Relaxed surfaces of LiSc4SSe5 (C2/m)

Miller indices refer to the conventional cell with roughly a = 12.1 Å, b = 5.4 Å, c = 7.6 Å, beta = 108.5°. A slab's termination, or an adsorbate's site, needn't be the most stable one. Unless it was free, the lattice is the bulk crystal's, which may come from another functional.

A (010) slab (4 Li, 4 S, 16 Sc and 20 Se atoms), relaxed in r2SCAN:
44
Lattice="7.5744 0 0 -3.7902 11.5179 0 0 0 23.0165" pbc="T T F"
Se -1.895 5.759 6.976
Se 1.861 2.101 7.321
Se 1.923 9.417 7.321
Se 5.709 2.094 7.374
Se -1.925 9.424 7.374
Li 0 0 7.509
S 1.892 5.759 7.456
Sc 0.008 3.935 7.675
Sc 3.773 3.884 7.652
Sc 0.011 7.633 7.652
Sc 3.776 7.583 7.675
Se 3.787 0 10.015
Sc 1.879 1.833 10.031
Sc 1.906 9.685 10.031
S 0 0 10.059
Sc 5.695 1.842 10.05
Sc -1.91 9.676 10.05
Se 0 3.831 10.241
Se 3.784 3.815 10.216
Li 1.892 5.759 10.171
Se 0 7.703 10.216
Se 3.784 7.687 10.241
Li 0 0 12.846
Se 1.892 1.928 12.775
Se 5.682 1.944 12.8
Se -1.898 9.574 12.8
Se 1.892 9.59 12.775
Sc 0.014 3.926 12.986
Sc 3.772 3.917 12.966
Se -1.895 5.759 13.002
S 1.892 5.759 12.958
Sc 0.012 7.6 12.966
Sc 3.771 7.592 12.986
Sc 1.884 1.824 15.341
Sc 1.9 9.694 15.341
Sc 5.693 1.874 15.364
Sc -1.909 9.643 15.364
Li 1.892 5.759 15.507
S 0 0 15.561
Se 3.757 3.665 15.643
Se 0.027 7.853 15.643
Se 0.031 3.658 15.696
Se 3.753 7.86 15.696
Se 3.787 0 16.04

A (110) slab (6 Li, 6 S, 24 Sc and 30 Se atoms), relaxed in r2SCAN:
66
Lattice="7.5744 0 0 -3.7902 12.7256 0 0 0 29.5924" pbc="T T F"
Li 3.795 12.222 7.861
Se 1.892 10.718 8.244
Se 0.012 4.351 8.274
Se 3.776 4.393 8.317
Se -1.89 10.73 8.288
Sc 1.898 2.877 9.31
Sc 5.678 2.894 9.31
Sc 0.027 9.189 9.324
Sc 3.766 9.177 9.329
Se 3.791 0.999 9.623
Se -1.888 7.371 9.64
S 0.001 1.037 9.763
S 1.894 7.472 9.918
Sc 0.032 5.766 10.573
Sc 3.761 5.768 10.602
Sc -1.896 12.102 10.644
Sc 1.896 12.113 10.636
Se 1.885 4.035 11.591
Se 5.7 4.063 11.584
Se 0.007 10.407 11.584
Se 3.781 10.398 11.589
Li 1.895 8.567 12.363
Li -0.001 2.314 12.492
Se 1.883 0.512 13.131
Se 5.689 0.523 13.122
Se 0 6.848 13.141
Se 3.784 6.839 13.153
Sc 1.881 5.131 14.076
Sc 5.693 5.135 14.07
Sc 0.009 11.533 14.051
Sc 3.771 11.517 14.056
S 0.001 3.448 14.817
Se 3.786 3.44 14.802
Se -1.894 9.825 14.79
S 1.891 9.817 14.775
Sc 1.883 1.733 15.542
Sc 5.695 1.748 15.537
Sc 0.012 8.134 15.516
Sc 3.774 8.13 15.522
Se -1.892 6.426 16.439
Se 3.799 0.027 16.461
Se 7.568 0.016 16.471
Se 1.892 6.417 16.451
Li 1.894 10.951 17.101
Li -0.002 4.699 17.229
Se 1.886 2.858 18.008
Se 5.685 2.867 18.003
Se 0.007 9.23 18.002
Se 3.766 9.202 18.008
Sc 3.788 1.164 18.948
Sc -0.004 1.152 18.957
Sc -1.869 7.497 18.99
Sc 1.86 7.499 19.019
S -0.002 5.793 19.675
S 1.891 12.228 19.83
Se 3.78 5.894 19.952
Se -1.899 12.266 19.969
Sc 1.865 4.077 20.269
Sc 5.701 4.088 20.264
Sc -0.006 10.388 20.282
Sc 3.788 10.371 20.282
Se 0 2.547 21.348
Se 3.782 2.535 21.305
Se -1.884 8.872 21.275
Se 1.88 8.914 21.319
Li 5.671 1.044 21.731

A (20-1) slab (2 Li, 2 S, 8 Sc and 10 Se atoms), relaxed in r2SCAN with the first 11 atoms held:
22
Lattice="5.411 0 0 2.7055 8.0904 0 0 0 23.1041" pbc="T T F"
Sc 2.705 0.009 10.13
Se 2.705 2.66 10.196
Se 5.411 5.395 10.177
Se 2.705 8.016 10.216
Sc 2.705 5.311 10.262
Se 5.411 8.048 12.842
Se 5.411 2.592 12.942
Sc 2.705 2.679 12.856
S 2.705 5.32 12.892
Li 5.411 5.32 12.892
Sc 2.705 7.961 12.928
Se 5.411 2.837 7.025
Se 2.705 5.358 7.414
S 2.705 0.005 7.515
Li 5.411 0.194 7.599
Sc 2.705 2.608 7.646
Sc 5.411 5.462 7.61
Sc 2.705 5.376 15.387
Sc 5.411 2.522 15.516
Se 2.705 2.686 15.629
Se 2.705 7.977 15.593
Se 5.411 5.147 15.797
